Relaxed structures from a DFT study of interstitial F in amorphous In-Zn oxide (In:Zn = 1:2)

They can include metastable forms and reference structures, such as a clean host or a free molecule. Learned potentials proposed many of the starting structures, and made any amorphous part.

A periodic cell (FIn24O84Zn48, charge -1), relaxed in r2SCAN:
157
Lattice="12.443 0 0 0 12.443 0 0 0 12.443" pbc="T T T"
In 1.586 10.943 0.036
O 11.582 11.477 0.012
O 8.824 6.012 0.08
O 1.503 6.486 0.139
O 8.939 9.609 0.234
O 3.752 10.788 0.271
In 3.741 6.135 0.547
In 4.367 0.406 0.608
Zn 7.732 1.8 0.565
In 11.063 9.49 0.608
O 2.15 0.334 1.014
O 4.107 8.205 1.031
Zn 0.692 1.619 1.115
O 4.819 2.421 1.157
O 8.517 0.035 1.329
O 11.117 1.938 1.255
Zn 6.07 7.824 1.442
O 0.705 9.602 1.422
O 11.256 7.515 1.454
O 6.5 10.341 1.504
O 5.779 5.791 1.551
O 0.771 3.697 1.679
Zn 3.187 3.242 1.776
In 7.866 5.176 1.882
In 1.006 7.563 1.862
In 10.548 12.393 1.902
O 7.629 3.015 2.121
Zn 11.331 3.563 2.348
In 8.347 9.624 2.331
In 4.185 10.065 2.269
O 7.833 7.616 2.38
O 3.274 5.142 2.45
O 10.37 10.248 2.591
O 9.84 4.842 2.722
Zn 6.766 11.96 2.674
O 4.65 12.175 2.69
Zn 5.79 2.533 2.841
O 0.066 -0.001 2.865
Zn 2.558 0.169 3.013
Zn 10.642 6.59 3.013
Zn 1.489 4.766 3.168
Zn 0.677 10.555 3.208
O 2.556 2.076 3.253
O 0.103 6.136 3.29
O 2.367 7.662 3.486
In 5.043 5.492 3.562
O 2.577 10.748 3.578
Zn 8.375 1.853 3.653
O 5.189 8.889 3.672
O 6.595 1.042 3.863
O 9.912 0.642 3.969
O 7.178 5.383 4.012
O 7.774 10.745 4.03
O 11.441 3.149 4.288
Zn 8.001 7.12 4.308
O 5.01 3.536 4.423
Zn 10.611 9.434 4.432
Zn 9.604 4.119 4.547
O 0.063 9.232 4.516
In 11.976 1.076 4.577
O 9.973 7.532 4.559
Zn 4.945 0.333 4.715
In 0.815 7.286 4.875
In 3.704 8.3 4.992
Zn 6.345 9.752 5.015
O 1.841 4.723 5.103
In 2.938 2.79 5.16
Zn 8.981 11.807 5.151
O 8.272 2.95 5.269
O 4.643 6.377 5.458
Zn 6.635 4.013 5.609
O 7.347 8.216 5.724
O 0.161 11.824 5.801
O 0.888 2.115 5.898
O 5.544 11.327 5.864
In 12.351 4.146 5.982
O 9.991 10.349 6.031
O 3.652 1.002 6.058
Zn 1.075 10.076 6.104
O 10.257 4.854 6.199
Zn 10.53 6.78 6.325
O 2.001 8.34 6.303
Zn 3.292 5.418 6.477
O 0.019 6.306 6.538
O 4.739 8.874 6.715
Zn 6.222 7.027 6.766
Zn 8.639 9.16 6.834
O 8.551 0.13 6.947
Zn 8.056 1.973 6.942
In 1.409 0.497 7.183
O 3.204 3.625 7.155
O 7.233 5.288 7.155
Zn 6.769 11.947 7.238
Zn 11.224 11.226 7.269
O 6.253 2.712 7.353
In 4.294 10.769 7.516
O 2.221 11.015 7.602
Zn 9.081 4.491 7.692
O 9.652 7.73 7.712
Zn 1.264 7.281 7.823
F 12.316 9.462 7.768
In 4.379 1.97 7.98
O 7.516 10.246 8.013
O 12.216 3.62 8.078
O 3.037 6.429 8.137
O 11.948 0.359 8.244
O 9.171 2.656 8.393
Zn 4.231 7.915 8.402
O 5.27 0.036 8.453
Zn 11.066 2.071 8.508
Zn 1.723 3.389 8.495
Zn 6.296 4.212 8.643
O 2.369 1.573 8.724
O 6.173 7.514 8.768
Zn 8.804 11.464 8.826
Zn 8.22 6.704 8.911
O 0.064 7.188 9.321
O 3.955 9.601 9.343
O 10.515 10.674 9.279
O 9.777 5.359 9.369
In 10.671 8.539 9.401
In 11.847 5.184 9.491
Zn 2.091 10.32 9.488
O 4.619 3.694 9.613
Zn 6.927 9.225 9.562
Zn 3.368 5.293 9.756
O 1.487 4.687 9.946
O 7.162 5.221 10.035
Zn 8.754 1.735 10.137
O 8.631 8.248 10.089
O 7.979 12.436 10.239
O 10.733 1.502 10.397
In 11.653 12.108 10.385
Zn 5.764 12.424 10.352
O 1.287 11.815 10.533
Zn 5.953 6.538 10.623
Zn 2.103 1.196 10.658
O 6.091 10.467 10.825
O 4.053 6.706 10.937
O 4.026 1.083 11.033
Zn 8.739 4.7 11.017
Zn 0.868 7.694 11.101
O 1.976 9.241 11.138
Zn 4.438 2.951 11.435
O 11.34 8.171 11.388
In 4.402 9.135 11.473
O 0.804 2.236 11.648
O 11.481 4.711 11.61
O 8.761 2.896 11.713
Zn 10.865 2.692 11.912
O 6.338 7.946 11.9
Zn 8.291 7.868 11.96
In 1.13 4.298 12.057
In 7.561 11.217 12.189
O 6.357 0.545 12.272
O 3.219 4.164 12.323
Zn 10.778 6.394 12.385

A periodic cell (FIn24O84Zn48, charge -1), relaxed in HSE06:
157
Lattice="12.443 0 0 0 12.443 0 0 0 12.443" pbc="T T T"
In 1.595 10.935 0.033
O 11.561 11.47 0.008
O 8.823 6.007 0.098
O 1.504 6.499 0.146
O 8.937 9.618 0.228
O 3.751 10.786 0.276
In 4.367 0.404 0.608
Zn 7.745 1.799 0.562
In 3.741 6.148 0.553
In 11.055 9.493 0.604
O 2.143 0.325 1
O 4.112 8.212 1.025
Zn 0.693 1.624 1.104
O 4.803 2.412 1.157
O 8.528 0.035 1.323
O 11.122 1.938 1.259
Zn 6.072 7.831 1.439
O 0.697 9.603 1.403
O 11.259 7.526 1.45
O 6.509 10.341 1.494
O 5.789 5.8 1.566
O 0.783 3.71 1.681
Zn 3.187 3.256 1.779
In 7.868 5.173 1.898
In 0.998 7.574 1.854
In 10.546 12.397 1.903
O 7.627 3.023 2.115
In 8.347 9.642 2.318
In 4.164 10.069 2.271
Zn 11.346 3.557 2.362
O 7.837 7.645 2.381
O 3.289 5.159 2.451
O 10.361 10.252 2.581
O 9.841 4.841 2.732
Zn 6.757 11.954 2.665
O 4.648 12.167 2.68
Zn 5.79 2.53 2.831
O 0.048 0.007 2.87
Zn 2.562 0.179 2.992
Zn 10.647 6.589 3.007
Zn 1.502 4.794 3.17
Zn 0.671 10.562 3.187
O 2.564 2.082 3.258
O 0.113 6.158 3.285
O 2.351 7.683 3.479
In 5.055 5.481 3.561
O 2.565 10.761 3.551
Zn 8.367 1.851 3.653
O 5.158 8.908 3.675
O 6.593 1.039 3.849
O 9.914 0.644 3.972
O 7.182 5.397 4.009
O 7.77 10.741 4.021
O 11.45 3.142 4.3
Zn 8.004 7.139 4.299
O 5.016 3.541 4.416
Zn 10.604 9.437 4.428
O 0.056 9.256 4.511
In 11.973 1.071 4.58
Zn 9.619 4.117 4.561
O 9.98 7.53 4.559
Zn 4.962 0.329 4.724
In 0.799 7.325 4.858
In 3.703 8.276 4.99
Zn 6.337 9.751 5.004
O 1.839 4.695 5.104
In 2.928 2.781 5.161
Zn 8.971 11.806 5.152
O 8.277 2.95 5.268
O 4.639 6.368 5.446
Zn 6.641 4.007 5.611
O 7.342 8.22 5.724
O 0.159 11.836 5.809
O 0.881 2.101 5.903
O 5.54 11.319 5.876
O 3.668 1.019 6.047
In 12.36 4.144 5.982
O 9.982 10.349 6.028
Zn 1.089 10.09 6.096
O 10.278 4.849 6.209
Zn 10.535 6.776 6.326
O 2 8.343 6.281
Zn 3.284 5.412 6.474
O 0.029 6.312 6.5
O 4.715 8.876 6.71
Zn 6.23 7.02 6.762
Zn 8.641 9.152 6.839
O 8.528 0.122 6.949
Zn 8.057 1.969 6.943
O 3.206 3.617 7.148
In 1.389 0.499 7.198
O 7.245 5.282 7.169
Zn 11.231 11.209 7.266
Zn 6.76 11.922 7.261
O 6.25 2.702 7.363
In 4.288 10.763 7.513
O 2.232 11.036 7.598
Zn 9.103 4.475 7.701
O 9.66 7.726 7.72
Zn 1.249 7.272 7.805
F 12.335 9.472 7.758
In 4.375 1.963 7.959
O 7.524 10.233 8.03
O 12.223 3.632 8.077
O 3.026 6.432 8.131
O 11.944 0.345 8.254
O 9.185 2.638 8.389
Zn 4.223 7.92 8.399
O 5.252 0.029 8.455
Zn 11.084 2.069 8.518
Zn 1.732 3.389 8.497
Zn 6.288 4.205 8.649
O 2.371 1.569 8.717
O 6.161 7.504 8.762
Zn 8.805 11.452 8.838
Zn 8.217 6.681 8.916
O 0.05 7.181 9.316
O 3.958 9.606 9.348
O 10.52 10.655 9.285
O 9.789 5.346 9.376
In 10.653 8.524 9.415
In 11.854 5.18 9.502
Zn 2.104 10.34 9.494
O 4.607 3.695 9.61
Zn 6.924 9.208 9.569
Zn 3.36 5.303 9.761
O 1.484 4.686 9.953
O 7.16 5.215 10.042
Zn 8.776 1.722 10.138
O 8.628 8.222 10.094
O 7.986 12.429 10.251
O 10.753 1.486 10.402
In 11.643 12.086 10.389
Zn 5.751 12.412 10.357
O 1.271 11.813 10.545
Zn 5.951 6.542 10.621
Zn 2.1 1.187 10.656
O 6.094 10.462 10.834
O 4.054 6.703 10.949
O 4.022 1.079 11.048
Zn 8.733 4.701 11.029
Zn 0.865 7.707 11.096
O 1.979 9.249 11.138
Zn 4.423 2.954 11.433
O 11.335 8.175 11.387
In 4.409 9.144 11.481
O 11.498 4.717 11.612
O 0.821 2.256 11.651
O 8.775 2.889 11.706
Zn 10.878 2.686 11.911
O 6.334 7.95 11.896
Zn 8.284 7.87 11.97
In 1.139 4.307 12.064
In 7.556 11.223 12.192
O 6.355 0.539 12.282
O 3.221 4.186 12.328
Zn 10.777 6.396 12.388
